Relaxed point defects in InCdNaI3Br (Pnma)

Each is one defect in a periodic cell, named by the atoms that it adds and removes. Nearby atoms may have rearranged, and its site needn't be the most stable one. Unless it was free, the lattice is the bulk crystal's, which may come from another functional.

In in place of one Na atom (Br12Cd12I36In13Na11, charge +1, atomic moments summing to 0.7 μB), relaxed in r2SCAN:
84
Lattice="0 -13.1423 0 -13.6616 0 0 0 0 -16.4731" pbc="T T T"
I -5.117 -12.048 -16.083
I -5.11 -7.656 -16.081
I -5.119 -3.302 -16.074
Br -1.077 -12.048 -15.095
Br -1.048 -7.663 -15.124
Br -1.048 -3.291 -15.124
Na -12.71 -5.478 -14.961
Na -12.73 -9.864 -14.944
Na -12.729 -1.089 -14.945
Cd -7.894 -12.048 -14.833
Cd -7.877 -7.665 -14.827
Cd -7.878 -3.286 -14.821
I -10.625 -12.047 -13.798
I -10.605 -7.677 -13.779
I -10.605 -3.277 -13.778
In -2.984 -9.848 -13.691
In -2.965 -5.48 -13.67
In -2.983 -1.11 -13.689
I -7.023 -9.877 -12.982
I -7.005 -5.477 -12.999
I -7.026 -1.077 -12.979
I -0.194 -9.864 -11.709
I -0.168 -5.481 -11.714
I -0.187 -1.094 -11.712
In -9.898 -9.785 -11.105
In -9.902 -1.161 -11.11
In -9.795 -5.476 -11.021
I -3.825 -12.043 -10.933
I -3.781 -7.665 -10.907
I -3.781 -3.29 -10.911
Cd -1.107 -12.052 -9.89
Cd -1.065 -7.663 -9.883
Cd -1.061 -3.296 -9.887
Na -5.896 -9.833 -9.804
Na -5.868 -5.474 -9.769
Na -5.894 -1.116 -9.808
Br -7.894 -7.664 -9.606
Br -7.893 -3.287 -9.611
Br -7.922 -12.046 -9.423
I -11.968 -12.053 -8.652
I -11.951 -7.682 -8.646
I -11.95 -3.276 -8.643
I -1.765 -9.862 -7.841
I -1.708 -5.479 -7.812
I -1.762 -1.098 -7.839
Br -5.787 -9.901 -6.87
Br -5.746 -5.472 -6.865
Br -5.789 -1.053 -6.872
Na -7.784 -7.613 -6.725
Na -7.792 -3.334 -6.733
In -7.731 -12.046 -6.597
Cd -12.656 -9.87 -6.643
Cd -12.606 -5.48 -6.601
Cd -12.653 -1.089 -6.642
I -9.853 -9.854 -5.641
I -9.855 -1.099 -5.635
I -9.887 -5.475 -5.547
In -3.817 -7.625 -5.406
In -3.823 -3.319 -5.41
In -3.639 -12.052 -5.32
I -13.454 -12.052 -4.768
I -13.454 -7.693 -4.767
I -13.454 -3.26 -4.769
I -6.629 -12.048 -3.477
I -6.649 -7.67 -3.495
I -6.656 -3.28 -3.494
In -10.668 -7.665 -2.775
In -10.668 -3.289 -2.776
In -10.71 -12.045 -2.705
I -3.048 -9.857 -2.69
I -3.057 -5.474 -2.729
I -3.049 -1.096 -2.684
Cd -5.793 -5.477 -1.652
Cd -5.774 -9.827 -1.619
Cd -5.777 -1.129 -1.614
Na -0.965 -12.047 -1.499
Na -0.922 -7.667 -1.534
Na -0.917 -3.284 -1.534
Br -12.591 -9.877 -1.368
Br -12.563 -5.478 -1.401
Br -12.59 -1.072 -1.368
I -8.545 -9.856 -0.405
I -8.557 -5.476 -0.406
I -8.546 -1.097 -0.4

In in place of one Cd atom (Br12Cd11I36In13Na12, charge +1), loosely relaxed in r2SCAN:
84
Lattice="0 -13.1423 0 -13.6616 0 0 0 0 -16.4731" pbc="T T T"
I -5.149 -7.697 -16.077
I -5.147 -3.267 -16.072
I -5.162 -12.049 -16.03
Br -1.041 -12.047 -15.101
Br -1.064 -7.655 -15.102
Br -1.063 -3.299 -15.101
Na -12.736 -9.829 -14.973
Na -12.706 -5.478 -14.963
Na -12.737 -1.123 -14.972
In -7.869 -12.055 -14.856
Cd -7.896 -7.619 -14.838
Cd -7.895 -3.354 -14.835
I -10.533 -12.053 -13.84
I -10.592 -7.681 -13.781
I -10.595 -3.275 -13.785
In -2.931 -9.846 -13.654
In -2.973 -5.476 -13.665
In -2.932 -1.11 -13.651
I -7.018 -9.936 -13.044
I -6.986 -5.488 -12.977
I -7.026 -1.032 -13.04
I -0.149 -9.861 -11.724
I -0.167 -5.479 -11.723
I -0.149 -1.092 -11.728
In -9.828 -5.481 -11.029
I -3.767 -12.048 -10.913
In -9.845 -9.843 -10.886
I -3.782 -7.681 -10.913
I -3.782 -3.275 -10.913
In -9.847 -1.124 -10.899
Cd -1.05 -12.049 -9.882
Cd -1.053 -7.665 -9.883
Cd -1.05 -3.288 -9.885
Na -5.841 -9.886 -9.707
Na -5.866 -5.477 -9.748
Na -5.842 -1.07 -9.708
Br -7.893 -12.051 -9.602
Br -7.873 -7.704 -9.64
Br -7.874 -3.254 -9.64
I -11.934 -3.288 -8.651
I -11.948 -12.048 -8.646
I -11.939 -7.665 -8.649
I -1.712 -9.856 -7.843
I -1.713 -5.478 -7.836
I -1.711 -1.101 -7.84
Br -5.781 -5.474 -6.861
Br -5.775 -9.862 -6.832
Br -5.774 -1.09 -6.832
Na -7.792 -12.048 -6.714
Na -7.788 -7.668 -6.729
Na -7.788 -3.284 -6.73
Cd -12.612 -9.853 -6.594
Cd -12.608 -5.477 -6.592
Cd -12.608 -1.098 -6.595
I -9.884 -9.857 -5.577
I -9.886 -5.471 -5.556
I -9.882 -1.097 -5.576
In -3.832 -12.047 -5.46
In -3.851 -7.66 -5.456
In -3.85 -3.289 -5.455
I -13.504 -12.046 -4.771
I -13.495 -7.665 -4.757
I -13.493 -3.284 -4.76
I -6.653 -12.046 -3.453
I -6.689 -7.664 -3.474
I -6.692 -3.282 -3.472
In -10.718 -12.046 -2.852
In -10.717 -7.663 -2.831
In -10.716 -3.288 -2.83
I -3.029 -9.863 -2.661
I -3.071 -5.476 -2.663
I -3.023 -1.088 -2.658
Cd -5.745 -9.822 -1.707
Cd -5.782 -5.474 -1.655
Cd -5.74 -1.125 -1.699
Na -0.914 -12.047 -1.52
Na -0.948 -7.658 -1.517
Na -0.945 -3.293 -1.517
Br -12.599 -9.848 -1.379
Br -12.594 -5.476 -1.385
Br -12.596 -1.102 -1.378
I -8.544 -9.94 -0.354
I -8.567 -5.482 -0.421
I -8.55 -1.02 -0.358

In in place of one Cd atom (Br12Cd11I36In13Na12, charge -1), relaxed in r2SCAN:
84
Lattice="0 -13.1423 0 -13.6616 0 0 0 0 -16.4731" pbc="T T T"
I -4.92 -12.053 -16.239
I -5.067 -7.665 -16.102
I -5.067 -3.295 -16.099
Br -1.085 -12.047 -15.088
Br -1.071 -7.674 -15.097
Br -1.068 -3.278 -15.095
Na -12.73 -9.877 -14.913
Na -12.721 -5.475 -14.933
Na -12.729 -1.072 -14.909
In -7.999 -12.053 -14.817
Cd -7.884 -7.685 -14.847
Cd -7.879 -3.273 -14.846
I -10.632 -7.672 -13.83
I -10.625 -3.276 -13.834
In -3.036 -9.865 -13.678
In -2.985 -5.477 -13.685
In -3.036 -1.084 -13.679
I -10.91 -12.045 -13.457
I -7.016 -5.473 -13.016
I -6.93 -9.664 -12.879
I -6.928 -1.297 -12.88
I -0.234 -9.824 -11.692
I -0.173 -5.478 -11.722
I -0.23 -1.13 -11.694
In -9.786 -9.84 -11.08
In -9.782 -1.113 -11.087
In -9.78 -5.478 -11.004
I -3.808 -12.048 -10.901
I -3.785 -7.646 -10.89
I -3.779 -3.305 -10.892
Cd -1.067 -12.049 -9.88
Cd -1.067 -7.661 -9.871
Cd -1.063 -3.294 -9.872
Na -5.924 -9.81 -9.76
Na -5.887 -5.476 -9.754
Na -5.926 -1.144 -9.76
Br -7.887 -12.046 -9.618
Br -7.909 -7.595 -9.526
Br -7.91 -3.36 -9.524
I -11.943 -12.044 -8.64
I -11.956 -7.665 -8.634
I -11.954 -3.288 -8.631
I -1.722 -9.868 -7.809
I -1.711 -5.478 -7.84
I -1.726 -1.082 -7.811
Br -5.77 -9.854 -6.877
Br -5.731 -5.481 -6.878
Br -5.77 -1.101 -6.876
Na -7.772 -12.049 -6.725
Na -7.757 -7.65 -6.67
Na -7.757 -3.306 -6.67
Cd -12.605 -9.858 -6.585
Cd -12.598 -5.477 -6.59
Cd -12.606 -1.093 -6.589
I -9.867 -5.48 -5.583
In -3.852 -12.047 -5.457
I -9.876 -9.86 -5.541
In -3.811 -7.653 -5.466
In -3.81 -3.304 -5.473
I -9.878 -1.099 -5.545
I -13.498 -7.663 -4.764
I -13.503 -3.289 -4.769
I -13.476 -12.047 -4.74
I -6.659 -12.053 -3.512
I -6.576 -7.646 -3.538
I -6.582 -3.314 -3.54
In -10.67 -12.049 -2.752
I -3.03 -9.826 -2.763
In -10.641 -7.649 -2.774
In -10.65 -3.304 -2.772
I -3.027 -1.13 -2.765
I -3.003 -5.481 -2.703
Cd -5.757 -9.872 -1.652
Cd -5.743 -5.479 -1.656
Cd -5.753 -1.089 -1.655
Na -1.011 -12.047 -1.509
Na -0.94 -7.671 -1.518
Na -0.939 -3.284 -1.517
Br -12.604 -9.867 -1.352
Br -12.613 -5.478 -1.336
Br -12.604 -1.087 -1.349
I -8.561 -9.646 -0.585
I -8.553 -1.324 -0.586
I -8.525 -5.473 -0.429
